Relaxed structures: Fm-3m Al(111) on P3121 GeO2(10-11)

5 cells of Al(111) on 1 of GeO2(10-11), with [1-21] along [1-210]; the film is strained by +1.1% and +0.7% in the plane and −0.5% along its normal. The learned potential PET-MAD placed the film on the substrate, for up to three pairs of terminations. DFT then relaxed up to 6 Å on each side of the interface, with the rest of the substrate held and the rest of the film rigid, and the same atoms of each slab alone.

The interface (Al30Ge18O36), relaxed in r2SCAN+rVV10:
84
Lattice="4.9275 0 0 -2.4637 7.081 0 0 0 46.08" pbc="T T F"
O 1.524 1.927 6.618
O -0.445 4.033 7.327
Ge 0.605 2.662 7.768
O 2.32 5.785 7.913
Ge -1.002 5.257 8.365
O -0.179 6.808 8.463
Ge 1.492 7.062 8.717
O -0.537 1.62 8.774
O 1.402 3.348 9.254
O -1.032 4.797 10.075
O 1.804 6.716 10.671
Ge 1.156 2.746 10.847
O 2.004 1.218 11.146
Ge 2.807 5.279 11.309
O -0.425 2.464 11.533
Ge 3.618 1 11.735
O 1.726 4.053 11.879
O -1.168 5.784 12.666
O 3.76 0.464 13.377
O 1.726 2.195 14.164
Ge -1.364 5.299 14.339
O -0.559 3.769 14.628
Ge 2.727 0.869 14.724
O 1.905 5.05 14.82
Ge 1.1 3.521 15.109
O -0.737 6.625 15.284
O 3.76 1.275 16.071
O 1.296 3.035 16.782
O -0.737 4.766 17.569
Ge 3.564 0.789 17.744
O 1.905 6.341 18.034
Ge 0.264 3.441 18.13
O 1.905 0.541 18.225
Ge -1.364 6.092 18.515
O 4.19 2.115 18.69
O 1.296 3.846 19.477
O -1.168 5.607 20.188
O 4.186 0.27 21.037
Ge 1.103 3.354 21.15
O 1.912 1.828 21.444
Ge 2.73 6.012 21.533
O -0.552 3.111 21.642
Ge 3.56 1.601 21.966
O 1.747 4.678 22.068
O -1.199 6.405 22.911
O 3.673 1.18 23.68
O 1.45 2.839 24.311
Ge -1.573 5.825 24.525
O 1.66 5.659 24.844
Ge 2.471 1.569 24.871
O -0.755 4.363 24.979
O 1.483 0.16 25.473
Ge 0.961 4.124 25.54
O 2.951 1.749 26.582
Al 1.634 0.461 27.445
Al 4.197 1.96 27.935
Al 1.475 3.532 27.971
Al 1.618 6.244 28.123
Al -0.941 4.866 28.157
Al 3.184 0.62 30.183
Al 0.793 1.986 30.266
Al 3.209 3.369 30.264
Al -1.709 6.291 30.345
Al 0.747 4.851 30.356
Al -0.07 0.602 32.63
Al 2.394 2.018 32.63
Al -0.07 3.434 32.63
Al 2.394 4.851 32.63
Al -0.07 6.267 32.63
Al 1.573 0.602 34.914
Al 4.037 2.018 34.914
Al 1.573 3.434 34.914
Al -0.891 4.851 34.914
Al 1.573 6.267 34.914
Al 3.218 0.597 37.194
Al 0.754 2.014 37.194
Al 3.218 3.43 37.194
Al 0.754 4.846 37.194
Al -1.71 6.262 37.194
Al -0.068 0.592 39.5
Al 2.396 2.008 39.5
Al -0.068 3.424 39.5
Al 2.396 4.84 39.5
Al -0.068 6.256 39.5

The strained slab of Fm-3m Al(111) alone (Al30), relaxed in r2SCAN+rVV10:
30
Lattice="4.9275 0 0 -2.4637 7.081 0 0 0 25.6" pbc="T T F"
Al 1.543 0.625 7.004
Al 4.007 2.041 7.004
Al 1.543 3.457 7.004
Al -0.92 4.874 7.004
Al 1.543 6.29 7.004
Al 3.196 0.631 9.305
Al 0.732 2.048 9.305
Al 3.196 3.464 9.305
Al 0.733 4.88 9.305
Al -1.731 6.296 9.305
Al -0.077 0.617 11.658
Al 2.387 2.033 11.658
Al -0.077 3.449 11.658
Al 2.387 4.865 11.658
Al -0.077 6.281 11.658
Al 1.565 0.617 13.942
Al 4.029 2.033 13.942
Al 1.565 3.449 13.942
Al -0.898 4.865 13.942
Al 1.565 6.281 13.942
Al 3.21 0.612 16.222
Al 0.746 2.028 16.222
Al 3.21 3.445 16.222
Al 0.746 4.861 16.222
Al -1.717 6.277 16.222
Al -0.075 0.606 18.528
Al 2.388 2.022 18.528
Al -0.075 3.439 18.528
Al 2.388 4.855 18.528
Al -0.075 6.271 18.528
